Relaxed structures from a DFT study of Si on Al's site in ScAl7N8 (Cm)

They can include metastable forms and reference structures, such as a clean host or a free molecule. Learned potentials proposed many of the starting structures, and made any amorphous part.

A periodic cell (Al27N32Sc4Si, charge -3), relaxed in DD-RSH-CAM:
64
Lattice="-5.0116 6.3218 5.4805 5.0116 6.3218 -5.4805 -5.0257 6.3218 -5.484" pbc="T T T"
Al -0.041 11.034 -8.234
N -0.612 9.292 -7.542
Al -2.445 9.525 -7.365
Al -2.363 12.535 -7.256
N -0.866 11.613 -6.707
Sc -0.124 9.732 -5.606
N -2.932 6.349 -5.462
Al 0.023 6.341 -5.478
N 1.977 6.345 -5.45
N -2.995 9.538 -5.491
N 1.993 9.531 -5.485
Al -4.963 9.567 -5.474
Al -4.993 15.765 -5.458
N -3.024 15.8 -5.476
N -3.035 12.698 -5.446
Sc -5.012 6.374 -5.17
Al -2.42 7.944 -4.579
N -0.546 7.896 -4.568
Al -2.384 11.161 -4.554
Al 2.538 7.975 -4.532
N -5.622 8.186 -4.482
N -5.609 11.05 -4.537
Al -2.471 14.209 -4.509
N -5.607 14.261 -4.541
N -5.665 17.198 -4.538
N -0.552 11.21 -4.248
N -3.082 4.709 -2.754
Al -0.009 4.745 -2.818
N 1.87 4.733 -2.777
Al 0.041 7.898 -2.799
N -3.074 7.996 -2.792
Al -4.968 11.076 -2.789
Al -4.963 14.142 -2.782
Si -4.973 7.817 -2.67
N 1.959 7.855 -2.709
N -3.059 11.089 -2.718
N -3.062 14.215 -2.703
Al 0.06 11.117 -2.581
N -5.638 9.533 -2.087
N -0.68 6.333 -2.049
Al -2.579 6.345 -1.894
Al -7.497 9.463 -1.87
Al -2.464 3.168 -1.812
N -0.542 3.199 -1.813
N -0.505 9.449 -1.803
Al -2.424 9.512 -1.843
N -5.543 12.61 -1.841
Al -7.454 12.657 -1.81
Al -2.449 12.652 -1.798
N -0.571 12.673 -1.723
Sc -5.039 9.289 -0.154
Sc -0.039 6.331 -0.106
N -3.015 6.324 0
Al -5.044 6.374 0.014
N -2.971 9.463 -0.034
Al -2.482 4.747 0.948
Al -2.469 7.91 0.935
Al -2.502 11.03 0.919
Al -7.447 11.073 0.922
N -5.577 11.1 0.887
N -5.639 7.811 1.127
N -3.051 4.762 2.795
Al -4.987 7.878 2.839
N -3.08 7.887 2.758

A periodic cell (Al27N32Sc4Si, net moment 1 μB), relaxed in DD-RSH-CAM:
64
Lattice="-5.0116 6.3218 5.4805 5.0116 6.3218 -5.4805 -5.0257 6.3218 -5.484" pbc="T T T"
Al 0.02 11.032 -8.245
N -0.634 9.494 -7.409
N -0.551 12.679 -7.397
Al -2.523 9.487 -7.328
Al -2.473 12.643 -7.327
Al -2.553 15.807 -7.344
N -3.032 9.49 -5.465
Sc 0.002 9.501 -5.479
N 2.081 9.467 -5.462
N -2.97 12.651 -5.5
Al -5.001 15.803 -5.471
N -3.042 15.8 -5.484
Sc -5.026 6.33 -5.445
Al 0.028 6.306 -5.445
N 2.002 6.336 -5.447
Al -4.979 9.485 -5.404
Al -2.475 7.885 -4.57
Al -2.452 11.099 -4.551
N -0.598 7.817 -4.513
Al 2.568 7.92 -4.493
N -5.596 10.989 -4.504
N -0.568 11.201 -4.536
Al -2.49 14.21 -4.524
N -5.596 14.312 -4.5
N -5.596 17.291 -4.514
N -5.546 7.987 -4.332
Al 0.013 4.742 -2.753
N -3.144 7.916 -2.756
Al 0.012 7.879 -2.756
Al -4.991 11.055 -2.755
Al 0.016 11.109 -2.755
N -3.082 4.72 -2.728
N 1.923 4.751 -2.726
N 1.908 7.887 -2.719
N -3.079 11.053 -2.728
Al -5.001 14.245 -2.732
N -3.098 14.238 -2.709
Si -4.953 7.941 -2.594
N -0.645 6.321 -1.959
N -5.676 9.462 -2.026
N -0.531 9.482 -1.853
N -0.624 12.645 -1.895
N -0.52 3.15 -1.778
Al -2.433 3.153 -1.813
Al -2.521 6.314 -1.844
Al -2.44 9.489 -1.818
Al -7.462 12.642 -1.833
N -5.543 12.633 -1.824
Al -2.51 12.649 -1.831
Sc -4.994 9.376 -0.067
N -2.998 6.311 0.014
Sc -0.015 6.326 -0.022
Al -4.958 6.434 -0.014
N -2.916 9.5 0.002
N -7.976 12.635 -0.009
Al -2.454 4.726 0.949
Al -2.456 7.924 0.935
Al -2.459 11.049 0.948
Al -7.461 11.064 0.93
N -5.583 11.115 0.959
N -5.644 7.819 1.051
N -3.087 4.761 2.751
Al -4.99 7.882 2.771
N -3.073 7.891 2.754

A periodic cell (Al27N32Sc4Si, charge -3), relaxed in DD-RSH-CAM:
64
Lattice="-5.0116 6.3218 5.4805 5.0116 6.3218 -5.4805 -5.0257 6.3218 -5.484" pbc="T T T"
Al 0.001 10.944 -8.204
N -0.615 9.254 -7.539
Al -2.448 9.538 -7.362
Al -2.51 15.778 -7.355
Al -2.216 12.627 -7.308
N -0.783 11.572 -6.685
Sc -0.114 9.708 -5.601
N -2.946 6.345 -5.47
Al 0.022 6.348 -5.479
N 1.979 6.348 -5.457
N -3.006 9.541 -5.499
N 2.008 9.531 -5.498
Al -4.96 9.553 -5.476
N -2.993 12.699 -5.471
N -3.021 15.805 -5.474
Al 0.007 12.606 -5.39
Al -4.993 15.769 -5.445
Sc -5.026 6.361 -5.223
Al -2.445 7.95 -4.577
N -0.581 7.887 -4.585
Al -2.391 11.154 -4.562
N -5.594 14.247 -4.55
Al 2.51 7.977 -4.514
N -5.624 8.159 -4.474
N -5.597 11.039 -4.54
Al -2.459 14.203 -4.529
N -5.645 17.214 -4.5
N -0.562 11.177 -4.224
N -3.072 4.691 -2.761
Al 0.005 4.776 -2.802
N 1.891 4.76 -2.764
Al -0.025 7.927 -2.803
N 1.84 7.943 -2.751
N -3.096 8.027 -2.799
Al -4.968 11.059 -2.787
Al -4.952 14.117 -2.792
Si -5.089 7.826 -2.694
N -3.069 11.097 -2.722
N -3.048 14.212 -2.718
Al 0.064 11.103 -2.567
N -5.635 9.505 -2.058
N -0.721 6.344 -2.044
Al -2.64 6.365 -1.899
Al -2.448 3.164 -1.819
N -0.53 3.196 -1.821
Al -2.442 9.522 -1.842
N -0.537 9.477 -1.768
N -5.541 12.593 -1.843
Al -7.451 12.661 -1.814
Al -2.454 12.652 -1.806
N -0.571 12.68 -1.745
Sc 0 6.326 -0.132
Sc -5.035 9.342 -0.106
N -3.023 6.324 0.023
N -2.97 9.476 -0.014
Al -2.467 4.743 0.947
Al -2.458 7.91 0.938
Al -2.493 11.048 0.942
Al -7.452 11.078 0.922
N -5.575 11.113 0.897
N -5.612 7.799 1.084
N -3.045 4.769 2.795
Al -4.975 7.882 2.819
N -3.076 7.893 2.757
